Relaxed surfaces of CuLiAlGaS4 (I-4)

Miller indices refer to the conventional cell with roughly a = 5.4 Å, c = 10.4 Å. A slab's termination, or an adsorbate's site, needn't be the most stable one. Unless it was free, the lattice is the bulk crystal's, which may come from another functional.

A (101) slab (3 Al, 3 Cu, 3 Ga, 3 Li and 12 S atoms), relaxed in r2SCAN with the first 8 atoms held:
24
Lattice="5.3956 0 0 -2.6978 5.8883 0 0 0 27.8511" pbc="T T F"
Cu 2.698 3.416 11.866
S 1.282 1.681 12.464
Li 0 5.742 13.065
S -1.371 3.896 13.706
Al 0 2.18 14.264
S 4.113 0.424 14.902
Ga 2.698 4.506 15.463
S 1.371 2.721 15.985
S 0.974 4.09 7.44
Cu 2.571 5.363 7.962
Li 2.561 2.497 8.211
S 1.419 0.537 8.974
Al 0.072 4.597 9.396
S -1.302 2.892 10.072
Ga -0.028 1.098 10.691
S 1.369 5.179 11.192
Cu 2.704 0.95 16.683
S -1.411 5.091 17.25
Li 0.052 3.352 17.915
S 4.135 1.404 18.437
Al 2.742 5.508 19.117
Ga 2.391 1.836 19.739
S 1.444 3.82 19.824
S 1.369 0.229 20.786

A (100) slab (4 Al, 4 Cu, 4 Ga, 4 Li and 16 S atoms), relaxed in r2SCAN:
32
Lattice="5.3956 0 0 0 10.4678 0 0 0 24.886" pbc="T T F"
S 1.326 9.442 6.981
S 3.921 6.627 7.143
Li 2.775 0.514 7.942
Ga 2.459 7.986 8.16
Cu 0.281 10.176 8.801
Al 4.871 5.761 8.871
S 4.011 3.884 9.66
S 1.312 6.648 9.735
S 3.82 9.36 9.689
S 1.36 1.425 9.842
Cu 2.765 5.325 10.958
Ga 5.384 2.761 11.092
Li 5.372 8.113 11.113
Al 2.687 0.174 11.171
S 4.097 1.411 12.444
S 1.289 4.137 12.353
S 3.996 6.645 12.442
S 1.409 9.371 12.533
Al 0.01 5.408 13.715
Li 2.722 2.879 13.773
Ga 2.709 7.995 13.794
Cu 5.328 0.091 13.928
S 1.337 6.659 15.044
S 1.386 1.414 15.151
S 4.274 4.126 15.197
S 4.082 9.118 15.227
Al 3.223 0.527 16.015
Cu 2.417 4.942 16.085
Ga 0.239 2.753 16.726
Li 5.319 5.748 16.944
S 4.172 1.393 17.743
S 1.372 4.208 17.905

A (110) slab (3 Al, 3 Cu, 3 Ga, 3 Li and 12 S atoms), relaxed in r2SCAN with the first 8 atoms held:
24
Lattice="6.4769 0 0 -1.9821 6.1662 0 0 0 23.7724" pbc="T T F"
Ga 3.238 0 10.916
S 3.236 2.285 10.885
Li -0.991 3.083 10.916
S -0.92 5.47 10.948
Al 0 0 12.824
Cu 2.247 3.083 12.824
S 2.364 5.397 12.761
S 0.08 2.264 12.887
S -0.955 5.506 6.845
S 3.304 2.501 7.136
Li 3.226 0.092 7.191
Ga 5.229 3.53 7.617
S 0.097 2.261 8.912
Cu -1.878 6.004 8.869
Al 2.214 3.074 9.005
S 2.346 5.336 9.088
S 3.319 2.32 14.732
S -0.929 5.352 14.656
Ga 5.478 3.067 14.751
Li 1.348 6.117 14.909
Cu 6.138 0.097 16.154
Al 2.007 3.358 16.198
S 0.075 2.315 16.616
S 2.323 5.327 16.959

A (102) slab (6 Al, 6 Cu, 6 Ga, 6 Li and 24 S atoms), relaxed in r2SCAN with the first 16 atoms held:
48
Lattice="5.3956 0 0 0 15.0341 0 0 0 23.6509" pbc="T T F"
S 4.069 13.061 10.827
S 4.113 1.776 10.946
Al 0 3.644 10.902
S 4.024 5.448 10.92
Li 0 7.403 10.902
S 3.98 9.326 10.914
Cu 0 11.161 10.902
Ga 0 14.92 10.902
S 1.371 3.607 12.705
Cu 2.698 1.708 12.78
Ga 2.698 5.466 12.78
S 1.416 7.357 12.824
Al 2.698 9.225 12.78
S 1.326 11.029 12.798
Li 2.698 12.983 12.78
S 1.282 14.906 12.793
S 4.136 1.882 6.807
S 4.063 5.608 6.968
S 3.782 13.21 7.009
S 3.987 9.28 7.158
Li 5.228 11.43 7.233
Ga 5.061 3.651 7.539
Cu 4.964 15.011 7.586
Al 5.012 7.445 7.714
Li 2.774 1.747 8.807
Cu 2.817 5.602 8.938
Al 2.769 13.135 8.926
S 1.424 7.46 8.968
Ga 2.679 9.46 9.035
S 1.321 3.784 9.055
S 1.383 11.278 9.055
S 1.32 14.918 9.055
S 4.125 1.604 14.598
S 4.09 9.154 14.585
Li 5.379 3.599 14.72
S 3.973 5.503 14.671
S 4.106 12.901 14.679
Al 5.388 14.705 14.65
Cu 0.191 7.324 14.796
Ga 0.086 11 14.774
Ga 2.354 1.666 15.905
Cu 2.311 12.886 16.011
Al 2.24 5.526 16.07
Li 2.5 9.157 16.443
S 1.303 14.848 16.494
S 1.443 3.53 16.689
S 1.197 11.089 16.662
S 1.18 7.188 16.845

A (110) slab (6 Al, 6 Cu, 6 Ga, 6 Li and 24 S atoms), relaxed in r2SCAN:
48
Lattice="7.6305 0 0 0 10.4678 0 0 0 25.712" pbc="T T F"
S 5.83 1.243 6.93
S 1.983 1.351 7.219
Cu 3.968 0.348 7.731
Al 0.014 0.445 7.714
Li 5.64 2.81 8.772
S 3.74 4.227 8.906
Li 2.844 6.508 8.889
S 0.282 9.012 8.901
Ga 2.012 2.835 9
S 0.075 4.041 9.062
S 3.933 9.054 9.124
Ga 5.971 8.326 9.685
S 1.89 1.295 10.817
Cu 7.581 10.385 10.798
Al 3.728 0.01 10.933
S 5.652 1.257 10.91
S 5.769 6.48 10.919
Cu 3.794 5.119 10.995
Al 0.035 5.187 10.955
S 1.876 6.474 11.085
Li 1.913 2.585 12.78
Ga 5.741 2.582 12.803
S 0.06 9.188 12.843
S 3.73 9.172 12.795
S 3.9 3.938 12.917
S 7.57 3.954 12.869
Ga 1.889 7.816 12.909
Li 5.718 7.819 12.932
S 5.754 1.24 14.627
Cu 3.836 10.353 14.717
S 1.862 1.246 14.793
Al 3.902 5.244 14.779
S 1.978 6.491 14.802
Al 7.596 10.421 14.757
Cu 0.05 5.151 14.914
S 5.74 6.529 14.895
Ga 1.659 3.092 16.027
S 3.697 3.82 16.588
S 7.555 9.274 16.65
Ga 5.619 8.069 16.712
Li 4.786 1.274 16.823
S 7.349 3.778 16.811
S 3.891 9.461 16.806
Li 1.99 8.044 16.94
Cu 3.663 5.582 17.981
Al 7.617 5.679 17.998
S 5.648 6.584 18.493
S 1.8 6.477 18.782
